Relaxed structures: Pm-3m FeNi3(100) on Fd-3m MgSc2S4(100)

5 cells of FeNi3(100) on 1 of MgSc2S4(100), with [02-1] along [011]; the film is strained by −4.0% and −4.0% in the plane and +4.5% along its normal. The learned potential PET-MAD placed the film on the substrate, for up to three pairs of terminations. DFT then relaxed up to 6 Å on each side of the interface, with the rest of the substrate held and the rest of the film rigid, and the same atoms of each slab alone.

The strained slab of Pm-3m FeNi3(100) alone (20 Fe and 60 Ni atoms), relaxed in r2SCAN+rVV10:
80
Lattice="7.5195 0 0 0 7.5195 0 0 0 25.92" pbc="T T F"
Ni 4.867 0.387 6.628
Ni 2.611 1.139 6.628
Ni 0.355 1.891 6.628
Ni 5.619 2.643 6.628
Ni 3.363 3.395 6.628
Ni 1.107 4.147 6.628
Ni 6.37 4.899 6.628
Ni 4.115 5.651 6.628
Ni 1.859 6.403 6.628
Ni 7.122 7.155 6.628
Fe 1.107 0.387 8.361
Ni 6.37 1.139 8.418
Fe 4.115 1.891 8.361
Ni 1.859 2.643 8.418
Fe 7.123 3.395 8.361
Ni 4.867 4.147 8.418
Fe 2.611 4.899 8.361
Ni 0.355 5.651 8.418
Fe 5.619 6.403 8.361
Ni 3.363 7.155 8.418
Ni 4.867 0.387 10.222
Ni 2.611 1.139 10.222
Ni 0.355 1.891 10.222
Ni 5.619 2.643 10.222
Ni 3.363 3.395 10.222
Ni 1.107 4.147 10.222
Ni 6.371 4.899 10.222
Ni 4.115 5.651 10.222
Ni 1.859 6.403 10.222
Ni 7.123 7.155 10.222
Fe 1.107 0.387 12.045
Ni 6.371 1.139 12.045
Fe 4.115 1.891 12.045
Ni 1.859 2.643 12.045
Fe 7.123 3.395 12.045
Ni 4.867 4.147 12.045
Fe 2.611 4.899 12.045
Ni 0.355 5.651 12.045
Fe 5.619 6.403 12.045
Ni 3.363 7.155 12.045
Ni 4.867 0.387 13.875
Ni 2.611 1.139 13.875
Ni 0.355 1.891 13.875
Ni 5.619 2.643 13.875
Ni 3.363 3.395 13.875
Ni 1.107 4.147 13.875
Ni 6.371 4.899 13.875
Ni 4.115 5.651 13.875
Ni 1.859 6.403 13.875
Ni 7.123 7.155 13.875
Fe 1.107 0.387 15.705
Ni 6.371 1.139 15.705
Fe 4.115 1.891 15.705
Ni 1.859 2.643 15.705
Fe 7.123 3.395 15.705
Ni 4.867 4.147 15.705
Fe 2.611 4.899 15.705
Ni 0.355 5.651 15.705
Fe 5.619 6.403 15.705
Ni 3.363 7.155 15.705
Ni 4.867 0.387 17.536
Ni 2.611 1.139 17.536
Ni 0.355 1.891 17.536
Ni 5.619 2.643 17.536
Ni 3.363 3.395 17.536
Ni 1.107 4.147 17.536
Ni 6.371 4.899 17.536
Ni 4.115 5.651 17.536
Ni 1.859 6.403 17.536
Ni 7.123 7.155 17.536
Fe 1.107 0.387 19.366
Ni 6.371 1.139 19.366
Fe 4.115 1.891 19.366
Ni 1.859 2.643 19.366
Fe 7.123 3.395 19.366
Ni 4.867 4.147 19.366
Fe 2.611 4.899 19.366
Ni 0.355 5.651 19.366
Fe 5.619 6.403 19.366
Ni 3.363 7.155 19.366

The interface (20 Fe, 7 Mg, 60 Ni, 28 S and 14 Sc atoms), relaxed in r2SCAN+rVV10:
129
Lattice="7.5195 0 0 0 7.5195 0 0 0 48" pbc="T T F"
S 5.632 0.377 7.449
S 1.776 1.713 8.184
Sc 3.732 0.363 8.739
Mg 7.416 0.268 8.961
S 3.67 5.584 10.123
Sc 1.825 3.394 10.219
S 0.039 5.493 10.369
S 3.916 1.965 10.696
S 7.278 2.042 10.691
Sc 5.59 3.922 10.687
Mg 3.811 7.317 11.94
S 1.825 3.767 12.912
S 5.797 3.899 13.142
Sc 0.116 5.681 13.058
S 1.787 0.047 13.215
Sc 0.025 1.949 13.166
S 5.83 7.513 13.23
Mg 3.76 3.76 14.452
S 0 1.769 15.703
S 0 5.751 15.703
Sc 1.88 0 15.781
Sc 5.64 0 15.781
S 3.76 1.769 15.86
S 3.76 5.751 15.86
Mg 0 3.76 17.11
S 1.991 0 18.361
S 5.529 0 18.361
Sc 3.76 1.88 18.44
Sc 3.76 5.64 18.44
S 1.991 3.76 18.518
S 5.529 3.76 18.518
Mg 0 0 19.769
S 3.763 2.034 20.986
S 3.759 5.5 21.01
Sc 1.873 3.759 21.114
Sc 5.647 3.765 21.103
S 7.511 1.973 21.222
S 0.002 5.517 21.151
Mg 3.809 0.03 22.264
S 1.798 0.001 23.729
Sc 7.505 1.867 23.744
S 1.774 3.722 23.702
S 5.766 3.732 23.692
Sc 7.516 5.618 23.715
S 5.676 7.477 23.877
Mg 3.79 4.101 25.225
Sc 3.605 7.17 25.483
S 0.195 5.631 26.242
S 3.972 1.905 26.267
Fe 3.998 5.6 27.632
Fe 5.595 2.669 27.747
Fe 1.007 4.035 27.709
Ni 1.754 6.381 27.715
Fe 6.952 7.247 27.706
Ni 4.7 0.377 27.814
Fe 2.364 1.122 27.774
Ni 0.214 1.884 27.838
Ni 3.255 3.376 27.804
Ni 6.241 4.913 27.781
Ni 0.968 0.361 29.58
Ni 6.235 1.132 29.594
Ni 3.986 1.884 29.615
Ni 1.732 2.633 29.595
Ni 6.994 3.399 29.586
Ni 4.751 4.148 29.571
Ni 2.483 4.875 29.553
Ni 0.229 5.644 29.581
Ni 5.48 6.408 29.558
Ni 3.211 7.127 29.556
Ni 4.733 0.37 31.406
Fe 2.482 1.124 31.403
Ni 0.226 1.881 31.407
Fe 5.485 2.635 31.407
Ni 3.229 3.392 31.407
Fe 0.974 4.144 31.403
Ni 6.236 4.893 31.401
Fe 3.982 5.641 31.397
Ni 1.728 6.388 31.401
Fe 6.989 7.14 31.402
Ni 0.974 0.377 33.227
Ni 6.238 1.129 33.227
Ni 3.982 1.881 33.227
Ni 1.726 2.633 33.227
Ni 6.99 3.385 33.227
Ni 4.734 4.137 33.227
Ni 2.478 4.888 33.227
Ni 0.223 5.641 33.227
Ni 5.486 6.392 33.227
Ni 3.23 7.144 33.227
Ni 4.734 0.377 35.058
Fe 2.478 1.129 35.058
Ni 0.223 1.881 35.058
Fe 5.486 2.633 35.058
Ni 3.23 3.385 35.058
Fe 0.974 4.137 35.058
Ni 6.238 4.888 35.058
Fe 3.982 5.641 35.058
Ni 1.726 6.392 35.058
Fe 6.99 7.144 35.058
Ni 0.974 0.377 36.888
Ni 6.238 1.129 36.888
Ni 3.982 1.881 36.888
Ni 1.726 2.633 36.888
Ni 6.99 3.385 36.888
Ni 4.734 4.137 36.888
Ni 2.478 4.888 36.888
Ni 0.223 5.641 36.888
Ni 5.486 6.392 36.888
Ni 3.23 7.144 36.888
Ni 4.734 0.377 38.718
Fe 2.478 1.129 38.718
Ni 0.223 1.881 38.718
Fe 5.486 2.633 38.718
Ni 3.23 3.385 38.718
Fe 0.974 4.137 38.718
Ni 6.238 4.888 38.718
Fe 3.982 5.641 38.718
Ni 1.726 6.392 38.718
Fe 6.99 7.144 38.718
Ni 0.974 0.377 40.548
Ni 6.238 1.129 40.548
Ni 3.982 1.881 40.548
Ni 1.726 2.633 40.548
Ni 6.99 3.385 40.548
Ni 4.734 4.137 40.548
Ni 2.478 4.888 40.548
Ni 0.223 5.641 40.548
Ni 5.486 6.392 40.548
Ni 3.23 7.144 40.548

The strained slab of Pm-3m FeNi3(100) alone (20 Fe and 60 Ni atoms), relaxed in r2SCAN+rVV10:
80
Lattice="7.5195 0 0 0 7.5195 0 0 0 25.92" pbc="T T F"
Fe 2.48 1.125 6.508
Fe 5.488 2.629 6.508
Fe 0.976 4.133 6.508
Fe 3.984 5.637 6.508
Fe 6.992 7.141 6.508
Ni 4.736 0.373 6.658
Ni 0.224 1.877 6.658
Ni 3.232 3.381 6.658
Ni 6.24 4.885 6.658
Ni 1.728 6.389 6.658
Ni 0.976 0.373 8.399
Ni 6.24 1.125 8.399
Ni 3.984 1.877 8.399
Ni 1.728 2.629 8.399
Ni 6.992 3.381 8.399
Ni 4.736 4.133 8.399
Ni 2.48 4.885 8.399
Ni 0.224 5.637 8.399
Ni 5.488 6.389 8.399
Ni 3.232 7.141 8.399
Ni 4.736 0.373 10.231
Fe 2.48 1.125 10.212
Ni 0.224 1.877 10.231
Fe 5.488 2.629 10.212
Ni 3.232 3.381 10.231
Fe 0.976 4.133 10.212
Ni 6.24 4.885 10.231
Fe 3.984 5.637 10.212
Ni 1.728 6.389 10.231
Fe 6.992 7.141 10.212
Ni 0.976 0.373 12.045
Ni 6.24 1.125 12.045
Ni 3.984 1.877 12.045
Ni 1.728 2.629 12.045
Ni 6.992 3.381 12.045
Ni 4.736 4.133 12.045
Ni 2.48 4.885 12.045
Ni 0.224 5.637 12.045
Ni 5.488 6.389 12.045
Ni 3.232 7.141 12.045
Ni 4.736 0.373 13.875
Fe 2.48 1.125 13.875
Ni 0.224 1.877 13.875
Fe 5.488 2.629 13.875
Ni 3.232 3.381 13.875
Fe 0.976 4.133 13.875
Ni 6.24 4.885 13.875
Fe 3.984 5.637 13.875
Ni 1.728 6.389 13.875
Fe 6.992 7.141 13.875
Ni 0.976 0.373 15.705
Ni 6.24 1.125 15.705
Ni 3.984 1.877 15.705
Ni 1.728 2.629 15.705
Ni 6.992 3.381 15.705
Ni 4.736 4.133 15.705
Ni 2.48 4.885 15.705
Ni 0.224 5.637 15.705
Ni 5.488 6.389 15.705
Ni 3.232 7.141 15.705
Ni 4.736 0.373 17.536
Fe 2.48 1.125 17.536
Ni 0.224 1.877 17.536
Fe 5.488 2.629 17.536
Ni 3.232 3.381 17.536
Fe 0.976 4.133 17.536
Ni 6.24 4.885 17.536
Fe 3.984 5.637 17.536
Ni 1.728 6.389 17.536
Fe 6.992 7.141 17.536
Ni 0.976 0.373 19.366
Ni 6.24 1.125 19.366
Ni 3.984 1.877 19.366
Ni 1.728 2.629 19.366
Ni 6.992 3.381 19.366
Ni 4.736 4.133 19.366
Ni 2.48 4.885 19.366
Ni 0.224 5.637 19.366
Ni 5.488 6.389 19.366
Ni 3.232 7.141 19.366
